Relaxed surfaces of Mn3O4 (I41/amd)

Miller indices refer to the conventional cell with roughly a = 5.8 Å, c = 9.5 Å. A slab's termination, or an adsorbate's site, needn't be the most stable one. Unless it was free, the lattice is the bulk crystal's, which may come from another functional.

A (001) slab with H2O added as an adsorbate (2 H, 24 Mn and 33 O atoms), relaxed in r2SCAN with the first 41 atoms held:
59
Lattice="8.0849 0 0 0 8.1649 0 0 0 23.7092" pbc="T T F"
Mn 6.346 6.416 6.597
O 5.99 0.159 7.035
O 6.241 4.137 6.969
O 0.153 6.028 7.03
O 4.115 6.311 6.972
Mn 4.068 0.093 7.131
Mn 6.09 2.147 7.127
O 7.964 2.236 7.058
Mn 0.101 4.099 7.113
Mn 2.125 6.153 7.13
O 2.206 8.026 7.073
O 4.24 1.952 7.217
O 1.95 4.288 7.214
Mn 1.013 1.031 8.166
Mn 4.976 5.02 8.278
O 4.147 0.095 9.359
O 5.957 1.911 9.363
Mn 4.05 2.017 9.436
Mn 2.028 4.058 9.416
O 0.105 4.178 9.359
O 1.914 5.993 9.363
Mn 0.007 6.099 9.436
Mn 6.071 8.141 9.416
O 2.126 2.137 9.493
O 3.936 3.952 9.488
O 6.168 6.219 9.493
O 7.978 8.034 9.488
Mn 7.064 3.062 10.605
Mn 3.022 7.144 10.605
O 3.936 2.172 11.721
O 2.126 3.987 11.716
O 7.978 6.254 11.721
O 6.168 8.069 11.716
Mn 0.007 0.024 11.774
O 1.914 0.13 11.846
Mn 2.028 2.066 11.793
Mn 4.05 4.107 11.774
O 5.957 4.213 11.846
Mn 6.071 6.148 11.793
O 0.105 1.946 11.85
O 4.147 6.028 11.85
Mn 5.055 1.004 13.019
Mn 0.962 5.143 12.959
O 0.164 0.121 13.994
O 5.954 5.944 13.997
O 1.904 1.886 14.145
Mn 8.059 1.979 14.064
O 6.195 2.192 14.139
Mn 6.121 4.072 14.056
O 4.173 4.215 14.14
Mn 4.107 6.149 14.076
Mn 2.021 8.103 14.064
O 8.034 3.923 14.226
O 2.158 6.189 14.236
O 3.903 8.014 14.153
Mn 2.517 3.556 14.898
H 1.686 5.564 15.797
H 0.603 4.528 16.036
O 1.507 4.746 16.335

A (001) slab with NH3 added as an adsorbate (3 H, 24 Mn, 1 N and 32 O atoms), relaxed in r2SCAN with the first 41 atoms held:
60
Lattice="8.0849 0 0 0 8.1649 0 0 0 23.7092" pbc="T T F"
Mn 6.346 6.416 6.597
O 5.99 0.159 7.035
O 6.241 4.137 6.969
O 0.153 6.028 7.03
O 4.115 6.311 6.972
Mn 4.068 0.093 7.131
Mn 6.09 2.147 7.127
O 7.964 2.236 7.058
Mn 0.101 4.099 7.113
Mn 2.125 6.153 7.13
O 2.206 8.026 7.073
O 4.24 1.952 7.217
O 1.95 4.288 7.214
Mn 1.013 1.031 8.166
Mn 4.976 5.02 8.278
O 4.147 0.095 9.359
O 5.957 1.911 9.363
Mn 4.05 2.017 9.436
Mn 2.028 4.058 9.416
O 0.105 4.178 9.359
O 1.914 5.993 9.363
Mn 0.007 6.099 9.436
Mn 6.071 8.141 9.416
O 2.126 2.137 9.493
O 3.936 3.952 9.488
O 6.168 6.219 9.493
O 7.978 8.034 9.488
Mn 7.064 3.062 10.605
Mn 3.022 7.144 10.605
O 3.936 2.172 11.721
O 2.126 3.987 11.716
O 7.978 6.254 11.721
O 6.168 8.069 11.716
Mn 0.007 0.024 11.774
O 1.914 0.13 11.846
Mn 2.028 2.066 11.793
Mn 4.05 4.107 11.774
O 5.957 4.213 11.846
Mn 6.071 6.148 11.793
O 0.105 1.946 11.85
O 4.147 6.028 11.85
Mn 0.953 5.162 12.94
Mn 5.053 1.009 13.033
O 0.18 0.109 14.003
O 5.969 5.93 14.008
Mn 0.002 1.97 14.061
O 6.22 2.182 14.148
Mn 6.135 4.06 14.057
O 4.175 4.196 14.14
Mn 4.116 6.126 14.072
Mn 2.036 8.087 14.064
O 1.925 1.892 14.152
O -0.001 3.915 14.222
O 2.174 6.141 14.222
O 3.915 7.994 14.164
Mn 2.351 3.735 14.767
H 0.946 5.168 16.28
N 1.626 4.525 16.68
H 2.273 5.075 17.232
H 1.13 3.9 17.304

A (001) slab (24 Mn and 32 O atoms), relaxed in HSE06+D4 with the first 41 atoms held:
56
Lattice="8.0849 0 0 0 8.1649 0 0 0 23.7092" pbc="T T F"
Mn 6.346 6.416 6.597
O 5.99 0.159 7.035
O 6.241 4.137 6.969
O 0.153 6.028 7.03
O 4.115 6.311 6.972
Mn 4.068 0.093 7.131
Mn 6.09 2.147 7.127
O 7.964 2.236 7.058
Mn 0.101 4.099 7.113
Mn 2.125 6.153 7.13
O 2.206 8.026 7.073
O 4.24 1.952 7.217
O 1.95 4.288 7.214
Mn 1.013 1.031 8.166
Mn 4.976 5.02 8.278
O 4.147 0.095 9.359
O 5.957 1.911 9.363
Mn 4.05 2.017 9.436
Mn 2.028 4.058 9.416
O 0.105 4.178 9.359
O 1.914 5.993 9.363
Mn 0.007 6.099 9.436
Mn 6.071 8.141 9.416
O 2.126 2.137 9.493
O 3.936 3.952 9.488
O 6.168 6.219 9.493
O 7.978 8.034 9.488
Mn 7.064 3.062 10.605
Mn 3.022 7.144 10.605
O 3.936 2.172 11.721
O 2.126 3.987 11.716
O 7.978 6.254 11.721
O 6.168 8.069 11.716
Mn 0.007 0.024 11.774
O 1.914 0.13 11.846
Mn 2.028 2.066 11.793
Mn 4.05 4.107 11.774
O 5.957 4.213 11.846
Mn 6.071 6.148 11.793
O 0.105 1.946 11.85
O 4.147 6.028 11.85
Mn 0.927 5.194 12.936
Mn 5.057 1.013 13.059
O 0.201 0.092 13.988
O 5.994 5.914 13.994
Mn 0.023 1.948 14.071
Mn 6.172 4.059 14.07
Mn 4.144 6.11 14.085
Mn 2.046 8.059 14.071
O 1.938 1.87 14.163
O 6.257 2.197 14.151
O 0.07 3.881 14.242
O 4.208 4.19 14.167
O 2.215 6.075 14.242
O 3.907 7.962 14.162
Mn 2.321 3.775 14.627

A (001) slab with NH3 added as an adsorbate (3 H, 24 Mn, 1 N and 32 O atoms), relaxed in HSE06+D4 with the first 41 atoms held:
60
Lattice="8.0849 0 0 0 8.1649 0 0 0 23.7092" pbc="T T F"
Mn 6.346 6.416 6.597
O 5.99 0.159 7.035
O 6.241 4.137 6.969
O 0.153 6.028 7.03
O 4.115 6.311 6.972
Mn 4.068 0.093 7.131
Mn 6.09 2.147 7.127
O 7.964 2.236 7.058
Mn 0.101 4.099 7.113
Mn 2.125 6.153 7.13
O 2.206 8.026 7.073
O 4.24 1.952 7.217
O 1.95 4.288 7.214
Mn 1.013 1.031 8.166
Mn 4.976 5.02 8.278
O 4.147 0.095 9.359
O 5.957 1.911 9.363
Mn 4.05 2.017 9.436
Mn 2.028 4.058 9.416
O 0.105 4.178 9.359
O 1.914 5.993 9.363
Mn 0.007 6.099 9.436
Mn 6.071 8.141 9.416
O 2.126 2.137 9.493
O 3.936 3.952 9.488
O 6.168 6.219 9.493
O 7.978 8.034 9.488
Mn 7.064 3.062 10.605
Mn 3.022 7.144 10.605
O 3.936 2.172 11.721
O 2.126 3.987 11.716
O 7.978 6.254 11.721
O 6.168 8.069 11.716
Mn 0.007 0.024 11.774
O 1.914 0.13 11.846
Mn 2.028 2.066 11.793
Mn 4.05 4.107 11.774
O 5.957 4.213 11.846
Mn 6.071 6.148 11.793
O 0.105 1.946 11.85
O 4.147 6.028 11.85
Mn 0.947 5.169 12.943
Mn 5.055 1.011 13.051
O 0.184 0.111 14.002
O 5.97 5.926 14.008
O 1.919 1.878 14.148
Mn 0.001 1.968 14.056
Mn 6.144 4.065 14.052
O 4.19 4.204 14.135
Mn 4.118 6.126 14.064
Mn 2.035 8.082 14.058
O 6.232 2.198 14.166
O 0.002 3.901 14.23
O 2.189 6.141 14.23
O 3.902 7.983 14.179
Mn 2.378 3.709 14.779
H 0.968 5.167 16.251
N 1.625 4.517 16.678
H 2.264 5.059 17.244
H 1.101 3.905 17.289
